Relaxed structures: Pa-3 SrN2O6(111) on R-3m Sb2Te3(0001)

1 cell of SrN2O6(111) on 7 of Sb2Te3(0001), with [10-1] along [41-50]; the film is strained by +4.3% and +4.3% in the plane and −2.2% along its normal. The learned potential PET-MAD placed the film on the substrate, for up to three pairs of terminations. DFT then relaxed up to 6 Å on each side of the interface, with the rest of the substrate held and the rest of the film rigid, and the same atoms of each slab alone.

The interface (N40O120Sb42Sr20Te63), relaxed in r2SCAN+rVV10:
285
Lattice="-2.141 11.1251 0 -8.5641 -7.4168 0 0 0 67.2" pbc="T T F"
Te -6.418 -3.708 7.587
Te -8.559 0 7.587
Te -4.277 0 7.587
Te -10.7 3.709 7.587
Te -6.418 3.709 7.587
Te -2.136 3.709 7.587
Te -4.277 7.417 7.587
Sb -8.56 -2.469 9.278
Sb -4.278 -2.469 9.278
Sb -6.419 1.239 9.278
Sb -2.137 1.239 9.278
Sb -8.56 4.948 9.278
Sb -4.278 4.948 9.278
Sb -2.137 8.656 9.278
Te -8.562 -4.942 11.25
Te -6.421 -1.234 11.25
Te -2.139 -1.234 11.25
Te -8.562 2.474 11.25
Te -4.28 2.474 11.25
Te -6.421 6.183 11.25
Te -2.139 6.183 11.25
Sb -6.423 -3.708 13.218
Sb -8.564 0 13.218
Sb -4.282 0 13.218
Sb 0 0 13.218
Sb -6.423 3.708 13.218
Sb -2.141 3.708 13.218
Sb -4.282 7.417 13.218
Te -8.564 -2.472 14.919
Te -4.282 -2.472 14.919
Te -6.423 1.236 14.919
Te -2.141 1.236 14.919
Te -8.564 4.944 14.919
Te -4.282 4.944 14.919
Te -2.141 8.653 14.919
Te -8.564 -4.945 17.948
Te -6.423 -1.236 17.948
Te -2.141 -1.236 17.948
Te -8.564 2.472 17.948
Te -4.282 2.472 17.948
Te -6.423 6.181 17.948
Te -2.141 6.181 17.948
Sb -6.423 -3.708 19.649
Sb -8.564 0 19.649
Sb -4.282 0 19.649
Sb 0 0 19.649
Sb -6.423 3.708 19.649
Sb -2.141 3.708 19.649
Sb -4.282 7.417 19.649
Te -8.564 -2.472 21.623
Te -4.282 -2.472 21.623
Te -6.423 1.236 21.623
Te -2.141 1.236 21.623
Te -8.564 4.944 21.623
Te -4.282 4.944 21.623
Te -2.141 8.653 21.623
Sb -8.564 -4.945 23.597
Sb -6.423 -1.236 23.597
Sb -2.141 -1.236 23.597
Sb -8.564 2.472 23.597
Sb -4.282 2.472 23.597
Sb -6.423 6.181 23.597
Sb -2.141 6.181 23.597
Te -6.423 -3.708 25.298
Te -8.564 0 25.298
Te -4.282 0 25.298
Te 0 0 25.298
Te -6.423 3.708 25.298
Te -2.141 3.708 25.298
Te -4.282 7.417 25.298
Te -8.564 -2.472 28.327
Te -4.282 -2.472 28.327
Te -6.423 1.236 28.327
Te -2.141 1.236 28.327
Te -8.564 4.944 28.327
Te -4.282 4.944 28.327
Te -2.141 8.653 28.327
Sb -8.564 -4.945 30.028
Sb -6.423 -1.236 30.028
Sb -2.141 -1.236 30.028
Sb -8.564 2.472 30.028
Sb -4.282 2.472 30.028
Sb -6.423 6.181 30.028
Sb -2.141 6.181 30.028
Te -6.419 -3.709 32.031
Te -8.537 0.004 31.996
Te -4.289 0.014 31.992
Te -0.007 0.004 32.032
Te -6.428 3.688 31.995
Te -2.133 3.712 32.032
Te -4.28 7.414 31.989
Sb -8.557 -2.473 33.994
Sb -4.262 -2.463 33.991
Sb -6.416 1.244 34.045
Sb -2.144 1.251 33.992
Sb -8.57 4.943 33.978
Sb -4.297 4.955 33.988
Sb -2.136 8.638 33.979
Te -8.56 -4.953 35.603
Te -2.075 -1.275 35.662
Te -6.363 -1.249 35.725
Te -8.587 2.442 35.703
Te -4.292 2.528 35.735
Te -6.416 6.238 35.667
Te -2.195 6.159 35.668
O -8.463 -3.102 38.315
O -8.874 -0.967 38.299
O -3.349 0.137 38.278
O -1.687 1.543 38.305
O -7.034 4.387 38.277
O -9.086 5.107 38.298
N -8.783 -2.058 38.903
N -2.439 0.744 38.885
N -8.023 4.851 38.885
O -5.513 7.128 39.847
O -6.527 -0.082 39.929
N -6.423 1.168 39.92
O -5.288 1.702 39.925
O -7.453 1.885 39.928
O -3.466 6.387 39.869
N -4.277 7.348 39.858
O -3.847 8.529 39.856
Sr -8.553 -5.012 40.13
O -9.034 -2.091 40.149
O -2.281 0.531 40.127
O -7.925 5.068 40.133
Sr -4.229 -1.304 40.194
Sr -9.661 0.496 40.24
Sr -5.366 4.299 40.208
O -6.273 -3.143 40.377
O -10.222 3.199 40.382
O -2.75 3.447 40.379
N -6.051 -3.487 41.556
N -2.565 3.803 41.56
N -2.057 10.603 41.562
O -6.82 -4.276 42.148
O -0.223 0.54 42.148
O -1.493 3.533 42.148
O -5.049 -3.026 42.168
O -3.464 4.437 42.177
O -2.149 9.504 42.177
O -2.928 -0.824 42.436
O -4.933 0.006 42.482
O -8.139 0.457 42.494
O -6.153 3.011 42.497
O -6.444 5.163 42.457
O -1.297 6.553 42.466
N -3.832 -0.214 43.049
N -8.874 -0.385 43.07
N -6.516 4.072 43.068
O -8.617 -0.762 44.228
O -3.634 0.176 44.215
O -6.952 4.038 44.236
O -4.698 6.161 44.345
N -4.27 7.345 44.349
O -5.071 8.321 44.346
O -3.031 7.548 44.356
Sr -5.332 -4.398 44.5
Sr -1.049 -0.691 44.503
Sr -6.399 1.162 44.504
Sr -2.117 4.871 44.499
O -7.732 -5.985 44.659
N -8.543 -5.021 44.658
O -8.115 -3.836 44.658
O -1.221 2.175 44.661
O -5.844 -1.721 44.769
O -9.17 2.133 44.767
O -4.173 3.072 44.767
N -6.255 -1.716 45.949
N -8.951 2.471 45.952
N -3.989 2.719 45.951
O -6.59 -0.627 46.508
O -4.763 1.886 46.514
O -7.845 2.214 46.516
O -6.342 -2.791 46.605
O -9.85 3.076 46.598
O -3.017 3.197 46.599
O -2.177 0.173 46.743
O -7.654 5.317 46.738
O -9.371 -1.989 46.753
O -2.844 6.289 46.817
O -5.901 6.615 46.835
O -4.072 9.13 46.836
N -2.263 -0.905 47.394
N -6.678 5.78 47.39
N -1.729 6.028 47.372
O -2.669 -0.907 48.576
O -6.476 5.419 48.568
O -1.493 6.357 48.555
N -8.552 -5.016 48.689
O -7.313 -4.814 48.696
O -0.416 1.216 48.685
O -0.789 3.377 48.687
Sr -7.472 -1.927 48.843
Sr -3.191 1.783 48.84
Sr -8.54 3.635 48.84
Sr -4.258 7.342 48.844
O -5.591 0.195 48.999
O -7.644 0.939 49.001
N -6.402 1.16 48.998
O -5.974 2.345 48.998
O -4.888 -2.812 49.107
O -3.703 4.459 49.109
O -2.032 9.253 49.107
N -4.669 -2.473 50.291
N -4.114 4.465 50.289
N -1.847 8.9 50.291
O -4.449 5.554 50.848
O -3.563 -2.73 50.856
O -5.567 -1.868 50.938
O -9.44 1.961 50.939
O -4.201 3.39 50.945
O -2.622 8.066 50.853
O -8.6 -1.063 51.083
O -3.372 0.372 51.078
O -7.23 4.192 51.093
O -7.126 -6.072 51.157
O -8.354 -3.231 51.176
O -1.619 1.671 51.175
N -8.686 -2.141 51.734
N -2.397 0.836 51.73
N -8.152 4.792 51.712
O -9.092 -2.143 52.916
O -2.194 0.474 52.908
O -7.916 5.12 52.895
O -6.839 -0.02 53.025
N -6.411 1.165 53.029
O -5.172 1.367 53.036
O -7.212 2.141 53.026
Sr -8.54 -5.019 53.184
Sr -4.258 -1.31 53.179
Sr -9.614 0.547 53.18
Sr -5.331 4.253 53.183
O -3.45 6.376 53.339
O -5.503 7.12 53.341
N -4.261 7.34 53.338
O -3.833 8.525 53.339
O -6.314 -3.109 53.447
O -10.126 3.223 53.449
O -2.747 3.369 53.447
N -6.099 -3.433 54.627
N -10.539 3.19 54.622
N -2.577 3.728 54.624
O -6.846 -4.256 55.219
O -5.122 -2.944 55.239
O -0.167 0.548 55.205
O -1.491 3.483 55.203
O -3.492 4.323 55.237
O -2.041 9.517 55.234
O -2.909 -0.817 55.518
O -6.438 5.171 55.508
O -1.295 6.539 55.511
O -4.872 0.08 55.604
O -8.096 0.377 55.598
O -6.248 3.019 55.617
N -8.885 -0.413 56.164
N -3.795 -0.198 56.166
N -6.535 4.1 56.165
O -8.715 -0.746 57.349
O -3.591 0.116 57.35
O -6.908 4.142 57.352
Sr -5.319 -4.295 57.459
Sr -0.967 -0.746 57.458
Sr -2.217 4.834 57.453
O -5.894 -1.736 57.664
Sr -6.396 1.151 57.665
O -9.181 2.167 57.657
O -4.149 3.073 57.654
O -4.766 6.208 57.74
O -3.016 7.489 57.742
O -7.523 -5.731 57.822
N -8.55 -5.01 57.831
O -8.433 -3.761 57.823
O -1.118 1.876 57.83
N -4.259 7.355 57.758
O -4.999 8.36 57.769
N -5.944 -1.75 58.935
N -9.155 2.204 58.928
N -4.137 3.053 58.933
O -5.726 -2.833 59.527
O -6.188 -0.706 59.54
O -8.126 1.899 59.517
O -4.914 2.307 59.528
O -10.195 2.556 59.526
O -3.324 3.793 59.529
